Relaxed point defects in MgSnO3 (R-3)

Each is one defect in a periodic cell, named by the atoms that it adds and removes. Nearby atoms may have rearranged, and its site needn't be the most stable one. Unless it was free, the lattice is the bulk crystal's, which may come from another functional.

O in place of one Mg atom (Mg15O49Sn16, charge +1, atomic moments summing to 0.9 μB), loosely relaxed in r2SCAN:
80
Lattice="-5.2651 -9.1194 0 -10.5302 0 0 -5.2651 -3.0398 -9.4016" pbc="T T T"
Mg -15.788 -9.102 -9.076
Mg -10.564 -9.139 -9.024
Mg -7.856 -4.571 -8.99
Mg -13.188 -4.542 -9.044
O -14.747 -10.664 -8.257
O -12.433 -9.215 -8.255
O -12.299 -2.859 -8.288
O -9.48 -10.673 -8.238
O -17.677 -9.241 -8.248
O -9.735 -7.451 -8.208
O -14.979 -7.438 -8.206
O -6.852 -6.154 -8.245
O -12.107 -6.08 -8.207
O -15.039 -4.692 -8.211
O -9.742 -4.702 -8.225
O -7.082 -2.864 -8.228
Sn -13.164 -7.573 -7.317
Sn -7.907 -7.606 -7.312
Sn -10.517 -3.034 -7.339
Sn -5.266 -3.042 -7.201
Sn -18.413 -10.633 -6.83
Sn -13.166 -10.623 -6.813
Sn -15.804 -6.088 -6.79
Sn -10.521 -6.065 -6.788
O -11.346 -10.688 -5.996
O -6.111 -4.479 -5.978
O -14.08 -3.074 -6.025
O -16.594 -10.788 -5.921
O -13.932 -8.963 -5.892
O -8.682 -9.01 -5.876
O -16.854 -7.602 -5.898
O -11.597 -7.529 -5.875
O -8.717 -6.26 -5.881
O -13.985 -6.222 -5.866
O -11.272 -4.406 -5.901
O -8.949 -2.999 -5.91
Mg -15.796 -9.125 -5.051
Mg -10.597 -9.101 -5.117
Mg -13.112 -4.525 -5.096
Mg -7.851 -4.537 -5.047
Mg -13.184 -7.587 -4.397
Mg -7.901 -7.622 -4.399
Mg -10.495 -3.031 -4.417
O -4.962 -3.079 -3.946
O -4.43 -1.863 -3.55
O -12.068 -9.177 -3.51
O -6.864 -9.156 -3.492
O -9.785 -7.853 -3.504
O -15.037 -7.683 -3.501
O -12.409 -5.88 -3.494
O -7.109 -5.928 -3.511
O -9.506 -4.611 -3.536
O -4.243 -4.302 -3.529
O -12.337 -3.196 -3.475
O -7.298 -3.218 -3.517
O -9.732 -1.324 -3.511
Sn -10.53 -6.102 -2.668
Sn -5.339 -6.08 -2.587
Sn -7.91 -1.53 -2.629
Sn -2.516 -1.559 -2.549
Sn -15.77 -9.099 -2.066
Sn -7.95 -4.562 -2.062
Sn -10.619 -9.064 -1.988
Sn -13.046 -4.541 -1.99
O -8.753 -9.333 -1.288
O -14.238 -5.999 -1.274
O -13.936 -9.26 -1.22
O -6.041 -7.458 -1.179
O -11.363 -7.391 -1.205
O -8.954 -6.113 -1.235
O -11.242 -4.714 -1.177
O -6.088 -4.697 -1.225
O -8.673 -2.886 -1.171
O -3.361 -2.911 -1.169
O -6.294 -1.535 -1.23
O -11.54 -1.474 -1.148
Mg -13.207 -7.58 -0.31
Mg -7.897 -7.62 -0.315
Mg -10.492 -3.016 -0.27
Mg -5.256 -3.048 -0.305

O in place of one Mg atom (Mg15O49Sn16, charge -1, atomic moments summing to 0.9 μB), loosely relaxed in r2SCAN:
80
Lattice="-5.2651 -9.1194 0 -10.5302 0 0 -5.2651 -3.0398 -9.4016" pbc="T T T"
Mg -10.519 -9.154 -9.064
Mg -15.793 -9.13 -9.095
Mg -7.867 -4.552 -9.077
Mg -13.177 -4.538 -9.028
O -12.416 -9.234 -8.278
O -14.971 -7.449 -8.253
O -6.85 -6.151 -8.279
O -12.304 -2.867 -8.259
O -14.747 -10.667 -8.227
O -9.474 -10.682 -8.208
O -17.639 -9.261 -8.232
O -9.729 -7.447 -8.226
O -12.11 -6.094 -8.227
O -15.035 -4.695 -8.223
O -9.742 -4.712 -8.219
O -7.063 -2.876 -8.216
Sn -13.157 -7.602 -7.335
Sn -7.899 -7.609 -7.343
Sn -10.516 -3.052 -7.327
Sn -5.259 -3.042 -7.163
Sn -18.409 -10.64 -6.807
Sn -13.166 -10.634 -6.818
Sn -15.788 -6.098 -6.827
Sn -10.532 -6.09 -6.792
O -11.365 -10.688 -5.994
O -6.129 -4.512 -6.007
O -14.099 -3.057 -5.99
O -16.579 -10.797 -5.904
O -13.945 -8.977 -5.914
O -8.649 -8.974 -5.914
O -16.839 -7.591 -5.914
O -11.572 -7.595 -5.908
O -13.965 -6.254 -5.919
O -8.706 -6.251 -5.908
O -11.294 -4.428 -5.895
O -8.94 -3.022 -5.9
Mg -7.867 -4.589 -5.082
Mg -10.513 -9.187 -5.028
Mg -15.786 -9.117 -5.035
Mg -13.218 -4.532 -5.016
Mg -13.152 -7.587 -4.403
Mg -7.891 -7.61 -4.399
Mg -10.522 -3.038 -4.395
O -7.182 -3.154 -3.59
O -12.113 -9.122 -3.503
O -6.827 -9.143 -3.521
O -15.012 -7.765 -3.511
O -9.733 -7.684 -3.525
O -12.308 -5.934 -3.534
O -7.088 -5.9 -3.505
O -4.093 -4.734 -3.514
O -9.427 -4.544 -3.501
O -12.36 -3.187 -3.509
O -5.742 -3.062 -3.541
O -9.698 -1.371 -3.503
O -4.379 -1.176 -3.52
Sn -10.52 -6.064 -2.644
Sn -5.244 -6.081 -2.636
Sn -2.636 -1.537 -2.643
Sn -7.91 -1.434 -2.562
Sn -15.818 -9.109 -2.08
Sn -10.486 -9.091 -2.087
Sn -13.152 -4.582 -2.085
Sn -7.912 -4.609 -2.027
O -14 -9.262 -1.163
O -8.68 -9.279 -1.16
O -11.299 -7.45 -1.205
O -6.045 -7.442 -1.208
O -14.206 -6.07 -1.156
O -8.959 -6.091 -1.182
O -11.314 -4.717 -1.211
O -6.075 -4.709 -1.208
O -8.645 -2.898 -1.207
O -3.398 -2.906 -1.209
O -11.576 -1.507 -1.21
O -6.322 -1.469 -1.196
Mg -5.256 -3.029 -0.362
Mg -13.16 -7.597 -0.311
Mg -7.879 -7.621 -0.309
Mg -10.527 -3.027 -0.332

O in place of one Mg atom (Mg15O49Sn16, charge -3, atomic moments summing to 0.9 μB), loosely relaxed in r2SCAN:
80
Lattice="-5.2651 -9.1194 0 -10.5302 0 0 -5.2651 -3.0398 -9.4016" pbc="T T T"
Mg -15.824 -9.137 -9.072
Mg -7.879 -4.547 -9.078
Mg -10.541 -9.146 -9.048
Mg -13.288 -4.467 -8.875
O -15.274 -4.768 -8.358
O -12.188 -2.753 -8.366
O -6.928 -6.176 -8.257
O -14.739 -10.653 -8.212
O -9.495 -10.671 -8.154
O -17.674 -9.25 -8.193
O -12.422 -9.226 -8.245
O -14.999 -7.489 -8.214
O -9.781 -7.439 -8.186
O -12.148 -6.071 -8.158
O -9.752 -4.719 -8.19
O -7.069 -2.878 -8.187
Sn -13.18 -7.604 -7.293
Sn -7.947 -7.614 -7.302
Sn -10.516 -3.049 -7.315
Sn -5.247 -3.071 -7.128
Sn -18.426 -10.681 -6.762
Sn -13.173 -10.641 -6.803
Sn -15.823 -6.103 -6.844
O -13.831 -3.703 -6.777
Sn -10.549 -6.08 -6.73
O -11.391 -10.716 -5.966
O -16.571 -10.796 -5.894
O -13.96 -9 -5.882
O -8.676 -8.918 -5.89
O -16.855 -7.585 -5.893
O -11.589 -7.603 -5.864
O -14.026 -6.312 -5.87
O -8.711 -6.2 -5.868
O -6.085 -4.511 -5.94
O -11.288 -4.408 -5.858
O -8.947 -3.02 -5.887
O -3.685 -2.366 -5.236
Mg -10.506 -9.259 -4.957
Mg -15.811 -9.112 -5.005
Mg -13.318 -4.462 -5.017
Mg -7.82 -4.497 -4.969
Mg -13.181 -7.603 -4.358
Mg -7.928 -7.592 -4.381
Mg -10.524 -3.044 -4.369
O -6.874 -9.146 -3.511
O -15.051 -7.758 -3.482
O -9.759 -7.707 -3.482
O -12.353 -5.952 -3.496
O -7.119 -5.934 -3.48
O -4.142 -4.696 -3.474
O -9.52 -4.581 -3.492
O -7.277 -3.192 -3.451
O -9.738 -1.357 -3.476
O -12.158 -9.11 -3.44
O -12.339 -3.213 -3.445
O -4.501 -1.21 -3.374
Sn -2.694 -1.556 -2.66
Sn -10.545 -6.072 -2.622
Sn -5.287 -6.065 -2.615
Sn -7.896 -1.524 -2.556
Sn -15.83 -9.135 -2.058
Sn -13.188 -4.587 -2.065
Sn -7.926 -4.537 -2.05
Sn -10.546 -9.091 -1.995
O -6.059 -7.459 -1.181
O -11.321 -7.415 -1.178
O -8.963 -6.056 -1.176
O -11.364 -4.738 -1.169
O -6.095 -4.725 -1.16
O -3.438 -2.916 -1.182
O -11.643 -1.515 -1.226
O -14.016 -9.271 -1.139
O -8.707 -9.261 -1.115
O -14.236 -6.076 -1.125
O -8.71 -2.902 -1.121
O -6.348 -1.479 -1.121
Mg -10.589 -3.052 -0.357
Mg -13.176 -7.588 -0.289
Mg -7.899 -7.595 -0.302
Mg -5.3 -3.027 -0.303

O in place of one Sn atom (Mg16O49Sn15, charge +2, atomic moments summing to 3.4 μB), loosely relaxed in r2SCAN:
80
Lattice="-5.2651 -9.1194 0 -10.5302 0 0 -5.2651 -3.0398 -9.4016" pbc="T T T"
Mg -7.947 -4.72 -9.151
Mg -15.79 -9.117 -9.083
Mg -10.574 -9.063 -9.117
Mg -13.09 -4.51 -9.136
O -9.315 -10.398 -8.262
O -14.6 -10.713 -8.216
O -17.671 -9.274 -8.206
O -12.38 -9.313 -8.197
O -9.748 -7.42 -8.226
O -14.998 -7.348 -8.244
O -12.139 -6.083 -8.228
O -6.86 -6.139 -8.183
O -9.754 -4.701 -8.224
O -15.246 -4.518 -8.231
O -12.359 -2.883 -8.178
O -6.687 -3.301 -8.131
O -5.35 -3.284 -8.103
Sn -13.169 -7.592 -7.344
Sn -7.954 -7.636 -7.306
Sn -10.498 -3.026 -7.335
Sn -10.549 -6.071 -6.79
Sn -18.433 -10.678 -6.741
Sn -13.089 -10.584 -6.681
Sn -15.87 -6.133 -6.744
O -14.015 -6.182 -5.968
O -16.573 -10.793 -5.908
O -8.675 -9.003 -5.869
O -13.967 -8.93 -5.904
O -16.882 -7.625 -5.88
O -11.616 -7.56 -5.902
O -8.739 -6.261 -5.885
O -11.274 -4.402 -5.892
O -8.881 -3.028 -5.949
O -11.372 -10.774 -5.736
O -14.126 -2.975 -5.657
O -6.096 -4.572 -5.622
Mg -15.807 -9.123 -5.001
Mg -10.53 -9.085 -4.996
Mg -13.13 -4.626 -5.017
Mg -8.033 -4.572 -4.972
Mg -13.183 -7.607 -4.373
Mg -7.906 -7.614 -4.378
Mg -10.556 -3.013 -4.383
Mg -5.29 -2.998 -4.417
O -12.113 -9.099 -3.485
O -6.849 -9.137 -3.502
O -15.046 -7.736 -3.514
O -9.75 -7.73 -3.495
O -12.373 -5.924 -3.533
O -7.107 -5.899 -3.536
O -4.246 -4.584 -3.525
O -9.513 -4.547 -3.5
O -12.424 -3.174 -3.549
O -7.162 -3.161 -3.487
O -9.725 -1.347 -3.517
O -4.465 -1.336 -3.476
Sn -10.551 -6.075 -2.638
Sn -5.289 -6.079 -2.631
Sn -7.904 -1.482 -2.629
Sn -2.639 -1.507 -2.634
Sn -15.803 -9.119 -2.073
Sn -10.512 -9.112 -2.055
Sn -13.209 -4.57 -2.11
Sn -7.918 -4.497 -2.067
O -13.984 -9.261 -1.168
O -6.065 -7.468 -1.168
O -11.267 -7.449 -1.161
O -14.241 -6.055 -1.212
O -8.975 -5.993 -1.191
O -11.39 -4.743 -1.211
O -6.106 -4.728 -1.182
O -3.423 -2.908 -1.208
O -8.694 -2.848 -1.151
O -11.587 -1.533 -1.203
O -6.321 -1.481 -1.184
O -8.676 -9.281 -1.142
Mg -13.134 -7.576 -0.372
Mg -7.954 -7.508 -0.419
Mg -10.579 -3.11 -0.417
Mg -5.29 -3.04 -0.342

O in place of one Sn atom (Mg16O49Sn15, charge -2), loosely relaxed in r2SCAN:
80
Lattice="-5.2651 -9.1194 0 -10.5302 0 0 -5.2651 -3.0398 -9.4016" pbc="T T T"
Mg -10.556 -9.093 -9.09
Mg -13.205 -4.551 -9.067
Mg -7.891 -4.597 -9.119
Mg -15.798 -9.148 -9.039
O -9.515 -10.588 -8.287
O -15.026 -4.824 -8.302
O -5.421 -2.986 -8.279
O -6.891 -2.84 -8.308
O -14.639 -10.711 -8.216
O -17.691 -9.31 -8.206
O -12.392 -9.247 -8.214
O -15.031 -7.465 -8.196
O -9.71 -7.429 -8.217
O -12.125 -6.113 -8.213
O -6.896 -6.105 -8.223
O -9.754 -4.675 -8.213
O -12.364 -2.898 -8.221
Sn -13.222 -7.601 -7.307
Sn -7.873 -7.634 -7.302
Sn -10.536 -3.001 -7.307
Sn -18.6 -10.755 -6.774
Sn -10.535 -6.083 -6.796
Sn -15.833 -5.895 -6.771
Sn -13.012 -10.664 -6.725
O -16.637 -10.791 -5.922
O -13.941 -8.998 -5.894
O -8.681 -8.989 -5.886
O -11.601 -7.554 -5.882
O -16.838 -7.55 -5.906
O -8.738 -6.267 -5.872
O -13.987 -6.238 -5.885
O -11.275 -4.423 -5.882
O -8.927 -3.021 -5.911
O -11.386 -10.66 -5.678
O -6.151 -4.518 -5.697
O -14.086 -3.048 -5.682
Mg -15.814 -9.112 -5.063
Mg -10.533 -9.072 -4.986
Mg -13.137 -4.582 -5.002
Mg -7.94 -4.586 -4.997
Mg -5.277 -3.047 -4.674
Mg -13.187 -7.601 -4.386
Mg -7.893 -7.609 -4.39
Mg -10.531 -3.022 -4.387
O -6.848 -9.145 -3.513
O -15.039 -7.744 -3.511
O -9.748 -7.728 -3.48
O -12.355 -5.937 -3.495
O -9.505 -4.577 -3.499
O -4.205 -4.585 -3.49
O -7.144 -3.185 -3.49
O -9.723 -1.352 -3.514
O -4.467 -1.335 -3.476
O -12.127 -9.065 -3.428
O -7.15 -5.961 -3.442
O -12.33 -3.206 -3.445
Sn -5.282 -6.069 -2.651
Sn -2.639 -1.536 -2.655
Sn -10.54 -6.077 -2.597
Sn -7.887 -1.511 -2.636
Sn -15.802 -9.122 -2.056
Sn -13.18 -4.563 -2.068
Sn -7.901 -4.544 -2.073
Sn -10.52 -9.126 -2.048
O -13.968 -9.279 -1.201
O -8.682 -9.273 -1.171
O -6.058 -7.441 -1.219
O -14.225 -6.066 -1.2
O -8.964 -6.033 -1.169
O -11.362 -4.742 -1.163
O -6.076 -4.714 -1.182
O -8.684 -2.896 -1.202
O -3.425 -2.894 -1.192
O -11.598 -1.52 -1.212
O -6.322 -1.501 -1.173
O -11.281 -7.463 -1.145
Mg -13.178 -7.602 -0.311
Mg -7.897 -7.552 -0.345
Mg -10.538 -3.066 -0.301
Mg -5.278 -3.034 -0.321

O in place of one Sn atom (Mg16O49Sn15, charge -4), loosely relaxed in r2SCAN:
80
Lattice="-5.2651 -9.1194 0 -10.5302 0 0 -5.2651 -3.0398 -9.4016" pbc="T T T"
Mg -15.798 -9.13 -9.055
Mg -7.785 -4.573 -9.068
Mg -13.147 -4.543 -9.067
Mg -10.519 -9.157 -9.015
O -9.359 -10.491 -8.292
O -6.867 -6.168 -8.251
O -14.819 -4.971 -8.298
O -6.138 -3.547 -8.335
O -7.448 -2.777 -8.265
O -14.765 -10.602 -8.184
O -17.57 -9.276 -8.191
O -12.391 -9.197 -8.196
O -15.017 -7.538 -8.218
O -9.673 -7.429 -8.208
O -12.071 -6.119 -8.228
O -9.742 -4.675 -8.21
O -12.314 -2.91 -8.234
Sn -7.826 -7.663 -7.297
Sn -13.244 -7.549 -7.317
Sn -10.517 -2.981 -7.301
Sn -18.621 -10.766 -6.806
Sn -10.507 -6.08 -6.805
Sn -15.827 -5.78 -6.823
Sn -13.035 -10.625 -6.717
O -16.665 -10.797 -5.892
O -13.936 -8.969 -5.864
O -8.646 -8.972 -5.855
O -16.812 -7.5 -5.89
O -11.586 -7.54 -5.883
O -13.987 -6.236 -5.859
O -8.715 -6.245 -5.87
O -11.267 -4.431 -5.883
O -8.964 -2.977 -5.849
O -11.4 -10.649 -5.672
O -14.087 -3.047 -5.673
O -6.137 -4.552 -5.582
Mg -15.824 -9.09 -5.07
Mg -10.516 -9.065 -5.012
Mg -13.134 -4.58 -5.014
Mg -7.955 -4.556 -4.998
Mg -5.273 -3.03 -4.675
Mg -13.192 -7.593 -4.399
Mg -7.871 -7.591 -4.404
Mg -10.536 -3.002 -4.395
O -6.836 -9.121 -3.511
O -15.028 -7.744 -3.476
O -9.745 -7.717 -3.508
O -12.345 -5.935 -3.508
O -9.493 -4.571 -3.507
O -4.2 -4.578 -3.476
O -12.343 -3.215 -3.483
O -7.131 -3.179 -3.492
O -9.715 -1.335 -3.516
O -4.466 -1.336 -3.502
O -12.123 -9.06 -3.44
O -7.142 -5.975 -3.41
Sn -2.633 -1.531 -2.684
Sn -10.531 -6.072 -2.613
Sn -5.265 -6.069 -2.628
Sn -7.886 -1.506 -2.647
Sn -10.517 -9.119 -2.071
Sn -7.878 -4.551 -2.075
Sn -13.162 -4.547 -2.076
Sn -15.8 -9.127 -2.005
O -11.569 -1.609 -1.331
O -13.943 -9.279 -1.206
O -8.677 -9.258 -1.24
O -11.287 -7.457 -1.18
O -6.058 -7.443 -1.184
O -14.195 -6.051 -1.22
O -8.957 -6.04 -1.19
O -11.335 -4.727 -1.197
O -6.057 -4.711 -1.178
O -8.657 -2.904 -1.24
O -3.408 -2.88 -1.201
O -6.297 -1.508 -1.195
Mg -13.177 -7.568 -0.262
Mg -7.932 -7.55 -0.305
Mg -10.473 -3.063 -0.268
Mg -5.237 -3.037 -0.307

O in place of one Sn atom (Mg16O49Sn15, charge -6), loosely relaxed in r2SCAN:
80
Lattice="-5.2651 -9.1194 0 -10.5302 0 0 -5.2651 -3.0398 -9.4016" pbc="T T T"
Mg -10.505 -9.154 -9.161
Mg -15.788 -9.117 -9.072
Mg -13.204 -4.563 -9.035
Mg -7.809 -4.515 -9.04
O -12.421 -11.882 -8.657
O -14.79 -10.641 -8.311
O -9.404 -10.525 -8.331
O -17.605 -9.257 -8.257
O -12.329 -9.241 -8.263
O -14.977 -7.51 -8.283
O -9.667 -7.409 -8.256
O -12.095 -6.146 -8.251
O -6.846 -6.112 -8.262
O -14.947 -4.831 -8.267
O -12.349 -2.908 -8.252
O -9.765 -4.646 -8.228
Sn -13.246 -7.686 -7.318
Sn -7.819 -7.629 -7.342
Sn -10.525 -2.924 -7.331
Sn -12.699 -11.066 -6.902
Sn -18.668 -10.769 -6.831
Sn -10.532 -6.056 -6.837
Sn -15.875 -5.606 -6.688
O -6.646 -3.951 -6.449
O -16.824 -7.523 -5.96
O -16.712 -10.765 -5.935
O -13.874 -9.028 -5.903
O -8.652 -8.966 -5.903
O -11.544 -7.528 -5.892
O -13.922 -6.227 -5.931
O -8.721 -6.246 -5.903
O -11.28 -4.406 -5.902
O -9.008 -2.936 -5.902
O -11.286 -10.597 -5.669
O -14.11 -3.099 -5.723
Mg -15.75 -9.088 -5.162
Mg -10.496 -9.02 -5.024
Mg -13.119 -4.571 -4.961
Mg -7.846 -4.583 -5.046
O -5.658 -5.203 -4.752
Mg -5.319 -3.115 -4.745
Mg -13.171 -7.602 -4.466
Mg -7.886 -7.614 -4.43
Mg -10.515 -2.979 -4.435
O -14.994 -7.728 -3.551
O -12.13 -9.065 -3.464
O -6.831 -9.123 -3.548
O -9.772 -7.709 -3.549
O -12.332 -5.917 -3.518
O -9.518 -4.529 -3.522
O -7.157 -3.182 -3.534
O -9.721 -1.321 -3.536
O -4.438 -1.324 -3.512
O -12.25 -3.153 -3.437
O -7.358 -6.074 -3.292
O -4.025 -4.368 -3.325
Sn -5.281 -5.956 -2.887
Sn -7.9 -1.5 -2.669
Sn -2.615 -1.513 -2.653
Sn -10.524 -6.057 -2.645
Sn -10.538 -9.112 -2.108
Sn -15.793 -9.047 -2.081
Sn -7.912 -4.548 -2.074
Sn -13.114 -4.514 -1.982
O -8.713 -9.215 -1.307
O -6.009 -7.344 -1.322
O -14.192 -6.048 -1.254
O -6.046 -4.655 -1.281
O -11.54 -1.487 -1.254
O -13.951 -9.267 -1.234
O -11.319 -7.443 -1.234
O -9.012 -6.014 -1.178
O -11.297 -4.7 -1.178
O -8.667 -2.879 -1.234
O -6.31 -1.504 -1.222
O -3.355 -2.816 -1.123
Mg -7.926 -7.512 -0.376
Mg -13.192 -7.564 -0.302
Mg -5.243 -3.021 -0.338
Mg -10.472 -3.038 -0.205

O in place of one Sn atom (Mg16O49Sn15, charge +3, atomic moments summing to 4.2 μB), loosely relaxed in r2SCAN:
80
Lattice="-5.2651 -9.1194 0 -10.5302 0 0 -5.2651 -3.0398 -9.4016" pbc="T T T"
Mg -15.796 -9.114 -9.097
Mg -10.569 -9.069 -9.12
Mg -7.933 -4.709 -9.15
Mg -13.088 -4.511 -9.14
O -14.996 -7.346 -8.251
O -14.633 -10.717 -8.244
O -9.319 -10.407 -8.242
O -17.675 -9.271 -8.216
O -12.375 -9.333 -8.171
O -9.747 -7.425 -8.23
O -12.131 -6.078 -8.237
O -6.85 -6.127 -8.181
O -9.747 -4.707 -8.236
O -15.258 -4.482 -8.201
O -12.371 -2.887 -8.173
O -6.711 -3.26 -8.068
O -5.358 -3.268 -7.964
Sn -13.169 -7.574 -7.356
Sn -7.95 -7.623 -7.316
Sn -10.507 -3.051 -7.35
Sn -10.539 -6.07 -6.802
Sn -18.398 -10.657 -6.749
Sn -13.186 -10.564 -6.714
Sn -15.864 -6.143 -6.741
O -14.008 -6.175 -5.971
O -8.875 -3.03 -5.958
O -16.548 -10.794 -5.922
O -8.667 -9.004 -5.877
O -13.989 -8.91 -5.915
O -16.883 -7.631 -5.885
O -11.618 -7.548 -5.91
O -8.738 -6.27 -5.885
O -11.263 -4.406 -5.896
O -11.448 -10.683 -5.622
O -6.094 -4.568 -5.626
O -14.093 -2.982 -5.633
Mg -15.815 -9.12 -4.992
Mg -10.478 -8.992 -4.986
Mg -13.096 -4.655 -5.009
Mg -8.035 -4.585 -4.976
Mg -13.197 -7.608 -4.39
Mg -7.886 -7.61 -4.375
Mg -10.554 -3.014 -4.391
Mg -5.279 -3.032 -4.336
O -12.108 -9.162 -3.571
O -12.446 -3.172 -3.583
O -6.845 -9.137 -3.5
O -15.043 -7.742 -3.513
O -9.743 -7.732 -3.494
O -12.373 -5.936 -3.536
O -7.099 -5.895 -3.538
O -4.244 -4.604 -3.524
O -9.509 -4.549 -3.506
O -7.158 -3.162 -3.495
O -9.731 -1.351 -3.521
O -4.452 -1.34 -3.494
Sn -10.549 -6.073 -2.643
Sn -5.288 -6.091 -2.623
Sn -7.918 -1.499 -2.625
Sn -2.632 -1.51 -2.631
Sn -15.802 -9.121 -2.071
Sn -10.495 -9.128 -2.061
Sn -13.215 -4.579 -2.107
Sn -7.922 -4.503 -2.068
O -13.972 -9.263 -1.183
O -11.284 -7.467 -1.193
O -6.062 -7.473 -1.161
O -14.245 -6.06 -1.204
O -8.981 -5.998 -1.192
O -11.392 -4.744 -1.223
O -6.111 -4.731 -1.184
O -3.415 -2.911 -1.215
O -11.583 -1.531 -1.199
O -6.322 -1.482 -1.2
O -8.671 -9.286 -1.145
O -8.694 -2.851 -1.15
Mg -13.143 -7.579 -0.382
Mg -7.955 -7.515 -0.438
Mg -10.582 -3.112 -0.423
Mg -5.283 -3.045 -0.352

O in place of one Sn atom (Mg16O49Sn15, charge +1, atomic moments summing to 0.8 μB), loosely relaxed in r2SCAN:
80
Lattice="-5.2651 -9.1194 0 -10.5302 0 0 -5.2651 -3.0398 -9.4016" pbc="T T T"
Mg -7.928 -4.683 -9.154
Mg -15.784 -9.111 -9.071
Mg -10.576 -9.07 -9.119
Mg -13.116 -4.508 -9.124
O -9.347 -10.445 -8.255
O -15.306 -4.489 -8.265
O -14.597 -10.72 -8.223
O -17.678 -9.281 -8.211
O -12.386 -9.296 -8.215
O -9.742 -7.426 -8.224
O -15.013 -7.327 -8.224
O -12.143 -6.084 -8.223
O -6.87 -6.128 -8.21
O -9.752 -4.705 -8.23
O -6.756 -3.161 -8.243
O -12.351 -2.885 -8.178
O -5.463 -3.347 -7.775
Sn -13.188 -7.592 -7.333
Sn -7.934 -7.625 -7.311
Sn -10.485 -3.034 -7.331
Sn -18.435 -10.672 -6.753
Sn -10.543 -6.075 -6.792
Sn -13.046 -10.619 -6.706
Sn -15.88 -6.054 -6.711
O -16.57 -10.792 -5.917
O -13.951 -8.96 -5.915
O -8.669 -9 -5.878
O -16.873 -7.614 -5.893
O -11.609 -7.556 -5.9
O -8.731 -6.263 -5.885
O -13.999 -6.202 -5.945
O -11.271 -4.407 -5.893
O -8.879 -3.032 -5.94
O -11.359 -10.718 -5.733
O -6.067 -4.519 -5.718
O -14.074 -2.981 -5.643
Mg -15.796 -9.118 -5.021
Mg -10.53 -9.078 -4.997
Mg -13.118 -4.646 -5.007
Mg -7.927 -4.583 -4.994
Mg -5.309 -3.039 -4.512
Mg -13.185 -7.611 -4.381
Mg -7.901 -7.603 -4.371
Mg -10.526 -3.024 -4.394
O -12.408 -3.183 -3.556
O -12.12 -9.089 -3.468
O -6.85 -9.143 -3.518
O -15.046 -7.738 -3.518
O -9.754 -7.734 -3.496
O -12.368 -5.936 -3.52
O -7.149 -5.936 -3.462
O -9.506 -4.556 -3.502
O -4.231 -4.591 -3.514
O -7.153 -3.17 -3.485
O -9.719 -1.346 -3.522
O -4.473 -1.349 -3.486
Sn -2.647 -1.517 -2.653
Sn -10.544 -6.075 -2.63
Sn -5.302 -6.076 -2.641
Sn -7.897 -1.493 -2.633
Sn -15.808 -9.121 -2.078
Sn -10.514 -9.12 -2.061
Sn -13.213 -4.577 -2.099
Sn -7.921 -4.511 -2.066
O -13.983 -9.263 -1.176
O -8.676 -9.278 -1.16
O -11.267 -7.454 -1.156
O -6.057 -7.467 -1.174
O -14.245 -6.066 -1.204
O -8.987 -5.992 -1.167
O -11.392 -4.742 -1.206
O -6.1 -4.72 -1.177
O -8.704 -2.851 -1.151
O -3.424 -2.905 -1.214
O -11.593 -1.546 -1.243
O -6.326 -1.48 -1.175
Mg -13.134 -7.585 -0.373
Mg -7.94 -7.514 -0.416
Mg -10.598 -3.098 -0.392
Mg -5.288 -3.038 -0.341

O in place of one Sn atom (Mg16O49Sn15, charge -1, atomic moments summing to 0.9 μB), loosely relaxed in r2SCAN:
80
Lattice="-5.2651 -9.1194 0 -10.5302 0 0 -5.2651 -3.0398 -9.4016" pbc="T T T"
Mg -15.815 -9.133 -9.054
Mg -10.575 -9.091 -9.097
Mg -7.906 -4.65 -9.146
Mg -13.149 -4.543 -9.104
O -9.563 -10.655 -8.288
O -14.97 -4.86 -8.308
O -6.709 -2.86 -8.263
O -14.614 -10.71 -8.216
O -17.728 -9.327 -8.216
O -12.407 -9.255 -8.204
O -15.027 -7.432 -8.203
O -9.721 -7.438 -8.22
O -12.112 -6.102 -8.222
O -6.883 -6.112 -8.221
O -9.744 -4.684 -8.218
O -12.353 -2.89 -8.226
O -5.436 -2.965 -7.93
Sn -13.212 -7.57 -7.316
Sn -7.894 -7.638 -7.311
Sn -10.518 -3.01 -7.32
Sn -18.564 -10.755 -6.756
Sn -10.531 -6.08 -6.792
Sn -13.07 -10.604 -6.676
Sn -15.845 -5.943 -6.748
O -16.619 -10.793 -5.932
O -13.968 -8.95 -5.891
O -8.691 -9.001 -5.902
O -16.85 -7.572 -5.914
O -11.608 -7.551 -5.889
O -8.732 -6.273 -5.88
O -13.994 -6.223 -5.893
O -11.271 -4.414 -5.892
O -8.912 -3.022 -5.927
O -11.418 -10.651 -5.678
O -6.143 -4.511 -5.738
O -14.096 -3.047 -5.706
Mg -15.826 -9.113 -5.053
Mg -10.541 -9.076 -4.986
Mg -13.143 -4.569 -5.007
Mg -7.929 -4.586 -5.008
Mg -5.282 -3.043 -4.689
Mg -13.19 -7.59 -4.38
Mg -7.901 -7.608 -4.392
Mg -10.536 -3.026 -4.39
O -6.85 -9.149 -3.52
O -15.048 -7.74 -3.51
O -9.749 -7.727 -3.487
O -7.145 -5.96 -3.45
O -12.359 -5.932 -3.502
O -9.505 -4.577 -3.516
O -4.213 -4.589 -3.488
O -7.145 -3.186 -3.502
O -9.722 -1.349 -3.526
O -4.463 -1.331 -3.477
O -12.128 -9.06 -3.428
O -12.336 -3.204 -3.449
Sn -2.638 -1.535 -2.657
Sn -10.54 -6.073 -2.612
Sn -5.29 -6.072 -2.642
Sn -7.886 -1.51 -2.649
Sn -15.802 -9.123 -2.075
Sn -10.506 -9.122 -2.051
Sn -13.189 -4.574 -2.074
Sn -7.909 -4.535 -2.09
O -13.975 -9.283 -1.2
O -6.067 -7.459 -1.197
O -14.235 -6.076 -1.184
O -8.978 -6.009 -1.172
O -11.373 -4.746 -1.166
O -6.09 -4.725 -1.179
O -8.678 -2.889 -1.205
O -3.42 -2.899 -1.192
O -11.591 -1.515 -1.2
O -6.317 -1.497 -1.178
O -8.669 -9.27 -1.149
O -11.273 -7.462 -1.148
Mg -7.93 -7.507 -0.377
Mg -13.161 -7.617 -0.335
Mg -10.541 -3.076 -0.333
Mg -5.28 -3.043 -0.333
